Relaxed structures from a DFT study of H at the coincidence interface of Ir(111) with two sheets of graphene

They can include metastable forms and reference structures, such as a clean host or a free molecule. Learned potentials proposed many of the starting structures, and made any amorphous part.

A slab (C64HIr78), relaxed in r2SCAN+rVV10 with the first 45 atoms held:
143
Lattice="9.4881 2.3477 0 -6.7772 7.0431 0 0 0 30.78" pbc="T T F"
C 3.389 1.554 9.831
C 5.76 2.142 9.831
C 3.05 2.923 9.815
C 1.695 3.314 9.831
C 5.421 3.511 9.815
C 4.066 3.901 9.806
C 6.437 4.489 9.831
C 1.356 4.683 9.834
C 3.727 5.27 9.815
C 2.372 5.661 9.831
C 6.098 5.858 9.834
C 4.743 6.248 9.831
C -2.033 8.207 9.834
C 1.017 0.967 9.86
C 0.678 2.336 9.852
C -0.678 2.728 9.856
C 8.132 2.728 9.86
C -1.017 4.097 9.853
C 7.792 4.097 9.852
C -2.373 4.488 9.854
C 0 5.075 9.854
C -2.712 5.858 9.853
C -4.067 6.249 9.856
C -0.339 6.445 9.853
C -1.695 6.837 9.854
C 2.033 7.031 9.852
C 0.677 7.423 9.856
C -4.405 7.619 9.852
C 4.404 7.618 9.852
C 3.049 8.009 9.86
C 0.338 8.793 9.852
C 2.71 9.379 9.871
Ir -1.356 2.334 13.305
Ir 1.353 2.339 13.306
Ir 4.063 2.337 13.309
Ir 6.775 2.333 13.306
Ir -2.71 4.682 13.305
Ir 0 4.686 13.305
Ir 2.712 4.686 13.309
Ir 5.422 4.681 13.309
Ir -4.069 7.033 13.305
Ir -1.358 7.031 13.305
Ir 1.357 7.033 13.305
Ir 4.069 7.032 13.306
Ir 2.71 9.379 13.304
C -0.367 1.333 6.484
C 2.005 1.92 6.48
C 0.649 2.311 6.482
C 4.377 2.507 6.476
C 3.022 2.898 6.477
C -2.062 3.094 6.481
C 6.749 3.094 6.48
C 5.394 3.485 6.476
C 0.311 3.681 6.482
C -1.045 4.072 6.483
C 7.766 4.072 6.482
C 2.683 4.268 6.476
C 1.327 4.659 6.48
C -3.756 4.854 6.481
C 5.055 4.854 6.476
C 3.699 5.246 6.476
C -1.384 5.441 6.483
C -2.739 5.832 6.483
C 6.071 5.832 6.479
C 0.988 6.028 6.481
C -0.367 6.42 6.483
C -5.45 6.615 6.484
C 3.36 6.615 6.48
C 2.005 7.006 6.482
C -3.078 7.202 6.481
C -4.434 7.593 6.482
C 4.377 7.593 6.482
C -0.706 7.789 6.481
C -2.062 8.18 6.48
C 1.666 8.376 6.484
C 0.31 8.767 6.482
C 2.683 9.354 6.485
Ir 0.001 1.554 15.476
Ir 2.712 1.553 15.48
Ir 5.422 1.553 15.476
Ir -1.355 3.902 15.475
Ir 1.356 3.902 15.475
Ir 4.066 3.902 15.477
Ir 6.778 3.901 15.477
Ir -2.713 6.249 15.478
Ir -5.421 6.252 15.48
Ir 0 6.25 15.474
Ir 2.712 6.252 15.475
Ir 5.422 6.251 15.476
Ir 1.356 8.598 15.476
Ir 1.354 0.776 17.681
Ir -2.71 3.121 17.677
Ir 0 3.122 17.676
Ir 2.71 3.123 17.676
Ir 5.421 3.121 17.678
Ir 8.132 3.12 17.678
Ir -4.069 5.466 17.68
Ir -1.354 5.468 17.675
Ir 1.355 5.468 17.679
Ir 4.065 5.468 17.677
Ir -2.708 7.815 17.68
Ir 0.001 7.815 17.676
Ir 2.71 7.815 17.676
Ir -1.353 2.337 19.904
Ir 1.357 2.329 19.894
Ir 4.067 2.337 19.907
Ir 6.778 2.335 19.903
Ir -2.709 4.684 19.906
Ir 0.002 4.684 19.905
Ir 2.712 4.685 19.905
Ir 5.422 4.685 19.903
Ir -4.065 7.032 19.914
Ir -1.362 7.035 19.893
Ir 1.356 7.032 19.906
Ir 4.075 7.037 19.894
Ir 2.712 9.379 19.907
Ir 0.003 1.56 22.11
Ir 2.711 1.562 22.111
Ir 5.426 1.55 22.109
Ir -1.347 3.906 22.104
Ir 1.356 3.911 22.11
Ir 4.061 3.908 22.104
Ir 6.778 3.903 22.103
Ir -5.426 6.246 22.111
Ir -2.704 6.248 22.111
Ir 0.007 6.246 22.11
Ir 2.705 6.247 22.11
Ir 5.417 6.25 22.109
Ir 1.355 8.59 22.105
Ir 1.358 0.773 24.274
Ir -2.708 3.119 24.272
Ir -0.004 3.112 24.271
Ir 2.719 3.113 24.272
Ir 5.424 3.124 24.272
Ir 8.132 3.12 24.272
Ir -4.065 5.47 24.274
Ir -1.364 5.467 24.272
Ir 4.079 5.469 24.271
Ir -2.71 7.815 24.274
Ir -0.004 7.826 24.271
Ir 2.717 7.826 24.272
Ir 1.357 5.469 24.365
H 1.356 5.466 25.95

A slab (C64HIr78), relaxed in r2SCAN+rVV10 with the first 45 atoms held:
143
Lattice="9.4881 2.3477 0 -6.7772 7.0431 0 0 0 30.78" pbc="T T F"
C 3.389 1.554 9.831
C 5.76 2.142 9.831
C 3.05 2.923 9.815
C 1.695 3.314 9.831
C 5.421 3.511 9.815
C 4.066 3.901 9.806
C 6.437 4.489 9.831
C 1.356 4.683 9.834
C 3.727 5.27 9.815
C 2.372 5.661 9.831
C 6.098 5.858 9.834
C 4.743 6.248 9.831
C -2.033 8.207 9.834
C 1.017 0.967 9.86
C 0.678 2.336 9.852
C -0.678 2.728 9.856
C 8.132 2.728 9.86
C -1.017 4.097 9.853
C 7.792 4.097 9.852
C -2.373 4.488 9.854
C 0 5.075 9.854
C -2.712 5.858 9.853
C -4.067 6.249 9.856
C -0.339 6.445 9.853
C -1.695 6.837 9.854
C 2.033 7.031 9.852
C 0.677 7.423 9.856
C -4.405 7.619 9.852
C 4.404 7.618 9.852
C 3.049 8.009 9.86
C 0.338 8.793 9.852
C 2.71 9.379 9.871
Ir -1.356 2.334 13.305
Ir 1.353 2.339 13.306
Ir 4.063 2.337 13.309
Ir 6.775 2.333 13.306
Ir -2.71 4.682 13.305
Ir 0 4.686 13.305
Ir 2.712 4.686 13.309
Ir 5.422 4.681 13.309
Ir -4.069 7.033 13.305
Ir -1.358 7.031 13.305
Ir 1.357 7.033 13.305
Ir 4.069 7.032 13.306
Ir 2.71 9.379 13.304
C -0.305 1.367 6.486
C -1.66 1.758 6.484
C 2.067 1.954 6.482
C 0.712 2.345 6.484
C 4.439 2.541 6.478
C 3.084 2.932 6.478
C -1.999 3.128 6.483
C 6.811 3.128 6.482
C -3.355 3.519 6.481
C 5.456 3.519 6.478
C 0.373 3.715 6.483
C -0.982 4.106 6.485
C 2.745 4.302 6.478
C 1.39 4.693 6.481
C -3.693 4.889 6.483
C 5.117 4.889 6.478
C -5.049 5.28 6.484
C 3.762 5.28 6.478
C -1.321 5.476 6.485
C -2.677 5.867 6.485
C 1.051 6.063 6.483
C -0.305 6.454 6.484
C -5.388 6.65 6.485
C 3.423 6.65 6.482
C -6.743 7.041 6.486
C 2.067 7.041 6.484
C -3.016 7.237 6.483
C -4.371 7.628 6.484
C -0.644 7.824 6.483
C -1.999 8.215 6.481
C 1.728 8.411 6.485
C 0.373 8.802 6.484
Ir 0 1.554 15.476
Ir 2.71 1.555 15.477
Ir 5.423 1.555 15.476
Ir -1.354 3.902 15.475
Ir 1.355 3.904 15.478
Ir 4.066 3.903 15.477
Ir 6.778 3.901 15.477
Ir -5.422 6.25 15.476
Ir 5.423 6.25 15.475
Ir -2.711 6.25 15.475
Ir 0.001 6.251 15.477
Ir 2.711 6.251 15.478
Ir 1.357 8.598 15.477
Ir 1.355 0.773 17.677
Ir -2.711 3.12 17.677
Ir -0.002 3.119 17.678
Ir 2.71 3.12 17.678
Ir 5.422 3.121 17.678
Ir 8.132 3.121 17.678
Ir -4.066 5.468 17.676
Ir -1.356 5.469 17.677
Ir 1.355 5.468 17.681
Ir 4.068 5.468 17.678
Ir -2.711 7.816 17.676
Ir -0.001 7.818 17.678
Ir 2.711 7.816 17.679
Ir -1.353 2.337 19.906
Ir 1.358 2.337 19.903
Ir 4.068 2.336 19.901
Ir 6.779 2.336 19.907
Ir -2.71 4.684 19.9
Ir 0.002 4.685 19.904
Ir 2.712 4.684 19.904
Ir 5.423 4.684 19.906
Ir -4.065 7.032 19.903
Ir -1.354 7.03 19.902
Ir 1.358 7.032 19.905
Ir 4.067 7.033 19.903
Ir 2.713 9.38 19.901
Ir -0.003 1.555 22.106
Ir 2.713 1.555 22.103
Ir 5.425 1.558 22.106
Ir -1.358 3.898 22.106
Ir 1.356 3.901 22.106
Ir 4.073 3.902 22.106
Ir 6.778 3.903 22.112
Ir -2.71 6.249 22.104
Ir 5.425 6.246 22.105
Ir -5.421 6.251 22.103
Ir 0 6.251 22.106
Ir 2.713 6.25 22.106
Ir 1.354 8.603 22.107
Ir 1.358 0.773 24.271
Ir 0.018 3.132 24.268
Ir 2.714 3.119 24.272
Ir 5.396 3.1 24.306
Ir 8.166 3.107 24.307
Ir -2.713 3.156 24.307
Ir -4.065 5.469 24.271
Ir -1.356 5.469 24.272
Ir 1.357 5.468 24.273
Ir 4.051 5.477 24.268
Ir -2.709 7.816 24.271
Ir 0.003 7.797 24.269
Ir 2.715 7.819 24.272
H 6.783 3.908 25.302

A slab (C64HIr78), relaxed in r2SCAN+rVV10 with the first 45 atoms held:
143
Lattice="9.4881 2.3477 0 -6.7772 7.0431 0 0 0 30.78" pbc="T T F"
C 3.389 1.554 9.831
C 5.76 2.142 9.831
C 3.05 2.923 9.815
C 1.695 3.314 9.831
C 5.421 3.511 9.815
C 4.066 3.901 9.806
C 6.437 4.489 9.831
C 1.356 4.683 9.834
C 3.727 5.27 9.815
C 2.372 5.661 9.831
C 6.098 5.858 9.834
C 4.743 6.248 9.831
C -2.033 8.207 9.834
C 1.017 0.967 9.86
C 0.678 2.336 9.852
C -0.678 2.728 9.856
C 8.132 2.728 9.86
C -1.017 4.097 9.853
C 7.792 4.097 9.852
C -2.373 4.488 9.854
C 0 5.075 9.854
C -2.712 5.858 9.853
C -4.067 6.249 9.856
C -0.339 6.445 9.853
C -1.695 6.837 9.854
C 2.033 7.031 9.852
C 0.677 7.423 9.856
C -4.405 7.619 9.852
C 4.404 7.618 9.852
C 3.049 8.009 9.86
C 0.338 8.793 9.852
C 2.71 9.379 9.871
Ir -1.356 2.334 13.305
Ir 1.353 2.339 13.306
Ir 4.063 2.337 13.309
Ir 6.775 2.333 13.306
Ir -2.71 4.682 13.305
Ir 0 4.686 13.305
Ir 2.712 4.686 13.309
Ir 5.422 4.681 13.309
Ir -4.069 7.033 13.305
Ir -1.358 7.031 13.305
Ir 1.357 7.033 13.305
Ir 4.069 7.032 13.306
Ir 2.71 9.379 13.304
H -4.36 7.556 4.898
C -4.359 7.559 6.019
C -0.294 1.299 6.437
C 2.072 1.916 6.367
C 0.731 2.284 6.447
C 4.454 2.474 6.429
C 3.088 2.868 6.441
C -3.68 4.818 6.433
C -2.657 5.804 6.448
C -5.398 6.559 6.371
C -2.973 7.159 6.369
C 4.443 7.561 6.446
C -1.983 8.138 6.446
C -1.984 3.062 6.487
C 6.825 3.056 6.486
C 5.464 3.447 6.468
C 0.386 3.651 6.524
C -0.97 4.038 6.524
C 7.846 4.036 6.474
C 2.755 4.237 6.518
C 1.402 4.627 6.539
C 5.126 4.821 6.481
C 3.775 5.212 6.516
C -1.305 5.408 6.525
C 6.145 5.804 6.47
C -0.29 6.385 6.543
C 3.431 6.58 6.522
C 2.079 6.971 6.542
C -0.628 7.752 6.525
C 1.74 8.338 6.527
C 0.386 8.733 6.524
C 2.759 9.311 6.45
C 1.063 5.994 6.553
Ir 0 1.554 15.477
Ir 2.71 1.554 15.477
Ir 5.422 1.554 15.477
Ir -1.355 3.902 15.476
Ir 1.355 3.902 15.476
Ir 4.067 3.902 15.478
Ir 6.778 3.902 15.477
Ir -2.711 6.25 15.476
Ir -5.422 6.25 15.477
Ir 0 6.251 15.476
Ir 2.711 6.251 15.477
Ir 5.422 6.25 15.476
Ir 1.356 8.598 15.477
Ir 1.355 0.773 17.679
Ir -2.711 3.121 17.678
Ir 0 3.121 17.678
Ir 2.711 3.121 17.678
Ir 5.422 3.121 17.678
Ir 8.133 3.121 17.679
Ir -4.066 5.469 17.678
Ir -1.355 5.469 17.677
Ir 1.355 5.469 17.678
Ir 4.066 5.469 17.678
Ir -2.711 7.816 17.678
Ir 0 7.816 17.678
Ir 2.711 7.816 17.679
Ir -1.354 2.336 19.904
Ir 1.357 2.337 19.904
Ir 4.068 2.336 19.904
Ir 6.779 2.336 19.904
Ir -2.709 4.684 19.904
Ir 0.002 4.684 19.904
Ir 2.712 4.684 19.904
Ir 5.423 4.684 19.904
Ir -4.065 7.032 19.904
Ir -1.354 7.032 19.904
Ir 1.357 7.032 19.904
Ir 4.068 7.032 19.904
Ir 2.713 9.38 19.905
Ir 0.001 1.555 22.108
Ir 2.712 1.555 22.107
Ir 5.423 1.555 22.107
Ir -1.354 3.903 22.107
Ir 1.357 3.903 22.107
Ir 4.067 3.903 22.107
Ir 6.778 3.903 22.107
Ir -5.421 6.25 22.108
Ir -2.71 6.25 22.107
Ir 0.001 6.25 22.107
Ir 2.712 6.25 22.107
Ir 5.423 6.25 22.107
Ir 1.357 8.598 22.108
Ir 1.358 0.774 24.275
Ir -2.709 3.121 24.275
Ir 0.002 3.121 24.275
Ir 2.713 3.121 24.275
Ir 5.424 3.121 24.275
Ir 8.135 3.121 24.275
Ir -4.064 5.469 24.275
Ir -1.353 5.469 24.275
Ir 1.358 5.469 24.275
Ir 4.068 5.469 24.275
Ir -2.709 7.817 24.275
Ir 0.002 7.817 24.275
Ir 2.713 7.817 24.275

A slab (C64Ir78), relaxed in r2SCAN+rVV10 with the first 45 atoms held:
142
Lattice="9.4881 2.3477 0 -6.7772 7.0431 0 0 0 30.78" pbc="T T F"
C 3.389 1.554 9.831
C 5.76 2.142 9.831
C 3.05 2.923 9.815
C 1.695 3.314 9.831
C 5.421 3.511 9.815
C 4.066 3.901 9.806
C 6.437 4.489 9.831
C 1.356 4.683 9.834
C 3.727 5.27 9.815
C 2.372 5.661 9.831
C 6.098 5.858 9.834
C 4.743 6.248 9.831
C -2.033 8.207 9.834
C 1.017 0.967 9.86
C 0.678 2.336 9.852
C -0.678 2.728 9.856
C 8.132 2.728 9.86
C -1.017 4.097 9.853
C 7.792 4.097 9.852
C -2.373 4.488 9.854
C 0 5.075 9.854
C -2.712 5.858 9.853
C -4.067 6.249 9.856
C -0.339 6.445 9.853
C -1.695 6.837 9.854
C 2.033 7.031 9.852
C 0.677 7.423 9.856
C -4.405 7.619 9.852
C 4.404 7.618 9.852
C 3.049 8.009 9.86
C 0.338 8.793 9.852
C 2.71 9.379 9.871
Ir -1.356 2.334 13.305
Ir 1.353 2.339 13.306
Ir 4.063 2.337 13.309
Ir 6.775 2.333 13.306
Ir -2.71 4.682 13.305
Ir 0 4.686 13.305
Ir 2.712 4.686 13.309
Ir 5.422 4.681 13.309
Ir -4.069 7.033 13.305
Ir -1.358 7.031 13.305
Ir 1.357 7.033 13.305
Ir 4.069 7.032 13.306
Ir 2.71 9.379 13.304
C -0.243 1.336 6.484
C -1.598 1.727 6.482
C 2.129 1.923 6.479
C 0.774 2.314 6.482
C 4.501 2.51 6.476
C 3.146 2.901 6.476
C -1.937 3.097 6.481
C 6.873 3.097 6.48
C -3.292 3.488 6.48
C 5.518 3.488 6.477
C 0.435 3.684 6.481
C -0.92 4.075 6.483
C 2.807 4.271 6.476
C 1.452 4.662 6.479
C -3.631 4.858 6.481
C 5.179 4.858 6.476
C -4.987 5.249 6.482
C 3.824 5.249 6.476
C -1.259 5.444 6.482
C -2.615 5.836 6.482
C 1.113 6.031 6.481
C -0.243 6.423 6.482
C -5.326 6.618 6.483
C 3.485 6.618 6.479
C -6.681 7.009 6.484
C 2.129 7.009 6.482
C -2.954 7.205 6.481
C -4.309 7.596 6.482
C -0.582 7.792 6.481
C -1.937 8.183 6.479
C 1.791 8.379 6.484
C 0.435 8.77 6.482
Ir 0 1.554 15.477
Ir 2.71 1.554 15.477
Ir 5.422 1.554 15.476
Ir -1.355 3.902 15.475
Ir 1.355 3.903 15.476
Ir 4.067 3.902 15.478
Ir 6.778 3.902 15.477
Ir -5.422 6.251 15.477
Ir -2.711 6.25 15.475
Ir 0 6.251 15.475
Ir 2.711 6.251 15.477
Ir 5.422 6.25 15.476
Ir 1.356 8.598 15.477
Ir 1.355 0.773 17.678
Ir -2.711 3.121 17.677
Ir 0 3.121 17.678
Ir 2.711 3.121 17.678
Ir 5.422 3.121 17.678
Ir 8.133 3.121 17.678
Ir -4.066 5.469 17.678
Ir -1.355 5.469 17.677
Ir 1.355 5.469 17.677
Ir 4.066 5.469 17.678
Ir -2.711 7.816 17.677
Ir 0 7.816 17.678
Ir 2.711 7.817 17.678
Ir -1.354 2.337 19.904
Ir 1.357 2.337 19.904
Ir 4.068 2.337 19.904
Ir 6.779 2.337 19.904
Ir -2.709 4.684 19.903
Ir 0.002 4.685 19.903
Ir 2.712 4.685 19.904
Ir 5.423 4.684 19.904
Ir -4.065 7.032 19.904
Ir -1.354 7.032 19.903
Ir 1.357 7.032 19.904
Ir 4.068 7.032 19.904
Ir 2.712 9.38 19.904
Ir 0.001 1.556 22.107
Ir 2.712 1.555 22.107
Ir 5.423 1.555 22.107
Ir -1.354 3.903 22.107
Ir 1.356 3.903 22.107
Ir 4.067 3.903 22.107
Ir 6.778 3.903 22.107
Ir -5.421 6.251 22.107
Ir -2.71 6.251 22.107
Ir 0.001 6.251 22.107
Ir 2.712 6.251 22.107
Ir 5.423 6.251 22.107
Ir 1.356 8.598 22.107
Ir 1.358 0.774 24.275
Ir -2.709 3.122 24.275
Ir 0.002 3.122 24.275
Ir 2.713 3.122 24.275
Ir 5.424 3.122 24.275
Ir 8.135 3.122 24.275
Ir -4.064 5.47 24.275
Ir -1.353 5.469 24.275
Ir 1.357 5.47 24.275
Ir 4.068 5.469 24.275
Ir -2.709 7.817 24.275
Ir 0.002 7.817 24.275
Ir 2.713 7.817 24.275
